Relaxed structures: I41/amd Sn(101) on F-43m BeS(110)

5 cells of Sn(101) on 6 of BeS(110), with [10-1] along [1-10]; the film is strained by +3.5% and +0.0% in the plane and −1.4% along its normal. The learned potential PET-MAD placed the film on the substrate, for up to three pairs of terminations. DFT then relaxed up to 6 Å on each side of the interface, with the rest of the substrate held and the rest of the film rigid, and the same atoms of each slab alone.

The interface (Be66S66Sn50), relaxed in r2SCAN+rVV10:
182
Lattice="-6.8798 0 0 -3.4399 -14.5942 0 0 0 44.8" pbc="T T F"
S -8.602 -11.004 6.779
S -5.162 -11.004 6.779
S -5.162 -6.139 6.779
S -1.722 -6.139 6.779
S -5.162 -1.275 6.779
S -1.722 -1.275 6.779
Be -6.882 -10.069 7.271
Be -3.442 -10.069 7.271
Be -6.882 -5.204 7.271
Be -3.442 -5.204 7.271
Be -6.882 -0.339 7.271
Be -3.442 -0.339 7.271
Be -8.598 -12.16 8.529
Be -5.158 -12.16 8.529
Be -8.598 -7.295 8.529
Be -5.158 -7.295 8.529
Be -5.158 -2.43 8.529
Be -1.718 -2.43 8.529
S -6.878 -13.374 8.587
S -3.438 -13.374 8.587
S -6.878 -8.51 8.587
S -3.438 -8.51 8.587
S -6.878 -3.645 8.587
S -3.438 -3.645 8.587
S -8.599 -10.953 10.285
S -5.159 -10.953 10.285
Be -6.879 -9.733 10.316
Be -3.439 -9.733 10.316
S -5.159 -6.088 10.285
S -1.72 -6.088 10.285
Be -6.879 -4.868 10.316
Be -3.439 -4.868 10.316
S -5.159 -1.223 10.285
S -1.72 -1.223 10.285
Be -6.879 -0.004 10.316
Be -3.439 -0.004 10.316
S -6.88 -13.378 12.009
S -3.44 -13.378 12.009
Be -8.6 -12.162 12.009
Be -5.16 -12.162 12.009
S -6.88 -8.513 12.009
S -3.44 -8.513 12.009
Be -5.16 -7.297 12.009
Be -1.72 -7.297 12.009
S -6.88 -3.649 12.009
S -3.44 -3.649 12.009
Be -5.16 -2.432 12.009
Be -1.72 -2.432 12.009
S -8.6 -10.946 13.729
S -5.16 -10.946 13.729
Be -6.88 -9.729 13.729
Be -3.44 -9.729 13.729
S -5.16 -6.081 13.729
S -1.72 -6.081 13.729
Be -6.88 -4.865 13.729
Be -3.44 -4.865 13.729
S -5.16 -1.216 13.729
S -1.72 -1.216 13.729
Be -3.44 0 13.729
Be 0 0 13.729
S -6.88 -13.378 15.449
S -3.44 -13.378 15.449
Be -8.6 -12.162 15.449
Be -5.16 -12.162 15.449
S -6.88 -8.513 15.449
S -3.44 -8.513 15.449
Be -5.16 -7.297 15.449
Be -1.72 -7.297 15.449
S -6.88 -3.649 15.449
S -3.44 -3.649 15.449
Be -5.16 -2.432 15.449
Be -1.72 -2.432 15.449
S -8.6 -10.946 17.169
S -5.16 -10.946 17.169
Be -6.88 -9.729 17.169
Be -3.44 -9.729 17.169
S -5.16 -6.081 17.169
S -1.72 -6.081 17.169
Be -6.88 -4.865 17.169
Be -3.44 -4.865 17.169
S -5.16 -1.216 17.169
S -1.72 -1.216 17.169
Be -3.44 0 17.169
Be 0 0 17.169
S -6.88 -13.378 18.889
S -3.44 -13.378 18.889
Be -8.6 -12.162 18.889
Be -5.16 -12.162 18.889
S -6.88 -8.513 18.889
S -3.44 -8.513 18.889
Be -5.16 -7.297 18.889
Be -1.72 -7.297 18.889
S -6.88 -3.649 18.889
S -3.44 -3.649 18.889
Be -5.16 -2.432 18.889
Be -1.72 -2.432 18.889
S -8.591 -10.938 20.597
S -5.151 -10.938 20.602
Be -6.871 -9.72 20.6
Be -3.432 -9.714 20.625
S -5.15 -6.094 20.626
S -1.715 -6.094 20.622
Be -6.875 -4.878 20.59
Be -3.43 -4.87 20.613
S -5.152 -1.226 20.599
S -1.712 -1.224 20.6
Be -6.872 -0.01 20.573
Be -3.43 -0.012 20.571
S -6.859 -13.366 22.276
S -3.423 -13.358 22.278
Be -8.582 -12.155 22.32
Be -5.14 -12.147 22.335
S -6.87 -3.628 22.316
S -3.42 -3.645 22.34
Be -5.131 -2.441 22.339
Be -1.719 -2.426 22.347
S -6.867 -8.505 22.351
S -3.422 -8.528 22.385
Be -5.125 -7.303 22.392
Be -1.727 -7.29 22.394
Be -6.851 -0.261 23.626
Be -3.415 -0.263 23.635
Be -6.863 -10.058 23.677
Be -6.878 -5.137 23.681
Be -3.398 -9.909 23.971
Be -3.392 -4.925 23.993
S -8.558 -11.067 24.069
S -5.145 -11.026 24.08
S -5.141 -6.069 24.105
S -1.694 -6.114 24.126
S -5.136 -1.234 24.063
S -1.69 -1.216 24.083
Sn -3.016 -3.567 26.314
Sn -3.044 -9.139 26.483
Sn -6.164 -6.452 26.947
Sn -6.224 -12.264 26.962
Sn -6.275 -0.6 27.12
Sn -3.281 -12.117 27.304
Sn -7.052 -9.343 27.326
Sn -7.071 -3.528 27.314
Sn -3.339 -0.724 27.326
Sn -3.279 -6.345 27.501
Sn -4.476 -3.565 29.114
Sn -4.533 -9.297 29.156
Sn -8.077 -12.334 29.436
Sn -7.976 -6.432 29.511
Sn -1.276 -0.551 29.451
Sn -4.982 -12.19 30.009
Sn -8.383 -9.367 30.049
Sn -1.489 -3.508 30.049
Sn -4.961 -6.425 30.085
Sn -5.019 -0.691 30.072
Sn -9.603 -12.279 32.118
Sn -6.163 -9.36 32.118
Sn -2.723 -6.441 32.118
Sn -6.163 -3.523 32.118
Sn -2.723 -0.604 32.118
Sn -6.603 -12.28 32.829
Sn -3.163 -9.361 32.829
Sn -6.603 -6.442 32.829
Sn -3.163 -3.523 32.829
Sn -6.603 -0.604 32.829
Sn -4.361 -12.279 34.971
Sn -7.801 -9.36 34.971
Sn -4.361 -6.441 34.971
Sn -0.921 -3.522 34.971
Sn -4.361 -0.603 34.971
Sn -8.213 -12.28 35.53
Sn -4.773 -9.361 35.53
Sn -8.213 -6.442 35.53
Sn -4.773 -3.524 35.53
Sn -1.333 -0.605 35.53
Sn -5.943 -12.285 37.612
Sn -2.503 -9.366 37.612
Sn -5.943 -6.447 37.612
Sn -2.503 -3.528 37.612
Sn -5.943 -0.609 37.612
Sn -3.034 -12.283 38.069
Sn -6.474 -9.364 38.069
Sn -3.034 -6.445 38.069
Sn -6.474 -3.526 38.069
Sn -3.034 -0.608 38.069

The strained slab of I41/amd Sn(101) alone (Sn50), relaxed in r2SCAN+rVV10:
50
Lattice="-6.8798 0 0 -3.4399 -14.5942 0 0 0 25.6" pbc="T T F"
Sn -6.19 -12.243 7.242
Sn -2.75 -9.324 7.242
Sn -6.19 -6.405 7.242
Sn -2.75 -3.486 7.242
Sn -6.19 -0.567 7.242
Sn -3.295 -12.228 7.718
Sn -6.735 -9.309 7.718
Sn -3.295 -6.391 7.718
Sn -6.735 -3.472 7.718
Sn -3.295 -0.553 7.718
Sn -7.939 -12.25 9.724
Sn -4.499 -9.331 9.724
Sn -7.939 -6.412 9.724
Sn -4.499 -3.494 9.724
Sn -1.059 -0.575 9.724
Sn -4.896 -12.25 10.392
Sn -8.336 -9.331 10.392
Sn -4.896 -6.412 10.392
Sn -1.456 -3.493 10.392
Sn -4.896 -0.574 10.392
Sn -9.526 -12.257 12.459
Sn -6.086 -9.338 12.459
Sn -2.646 -6.42 12.459
Sn -6.086 -3.501 12.459
Sn -2.646 -0.582 12.459
Sn -6.526 -12.258 13.169
Sn -3.086 -9.339 13.169
Sn -6.526 -6.42 13.169
Sn -3.086 -3.501 13.169
Sn -6.526 -0.583 13.169
Sn -4.284 -12.257 15.312
Sn -7.724 -9.338 15.312
Sn -4.284 -6.419 15.312
Sn -0.844 -3.5 15.312
Sn -4.284 -0.582 15.312
Sn -8.136 -12.258 15.871
Sn -4.696 -9.34 15.871
Sn -8.136 -6.421 15.871
Sn -4.696 -3.502 15.871
Sn -1.256 -0.583 15.871
Sn -5.865 -12.263 17.953
Sn -2.425 -9.344 17.953
Sn -5.865 -6.425 17.953
Sn -2.425 -3.506 17.953
Sn -5.865 -0.588 17.953
Sn -2.957 -12.261 18.41
Sn -6.397 -9.342 18.41
Sn -2.957 -6.424 18.41
Sn -6.397 -3.505 18.41
Sn -2.957 -0.586 18.41
